Relaxed crystal structures

Mn5Al6 (Immm), relaxed in r2SCAN:
{"group": "Immm", "cell": {"a": 4.123, "b": 6.232, "c": 12.14}, "sites": [["Mn", "2a", 0, 0, 0], ["Mn", "4i", 0, 0, 0.3128], ["Mn", "4j", 0.5, 0, 0.1592], ["Al", "4h", 0, 0.2204, 0.5], ["Al", "8l", 0, 0.2707, 0.1551]]}

TiAl (P4/mmm), no spin, relaxed in r2SCAN:
{"group": "P4/mmm", "cell": {"a": 2.812, "c": 4.061}, "sites": [["Ti", "1a", 0, 0, 0], ["Al", "1d", 0.5, 0.5, 0.5]]}

TiGa (P4/mmm), no spin, relaxed in r2SCAN:
{"group": "P4/mmm", "cell": {"a": 2.795, "c": 3.95}, "sites": [["Ti", "1a", 0, 0, 0], ["Ga", "1d", 0.5, 0.5, 0.5]]}
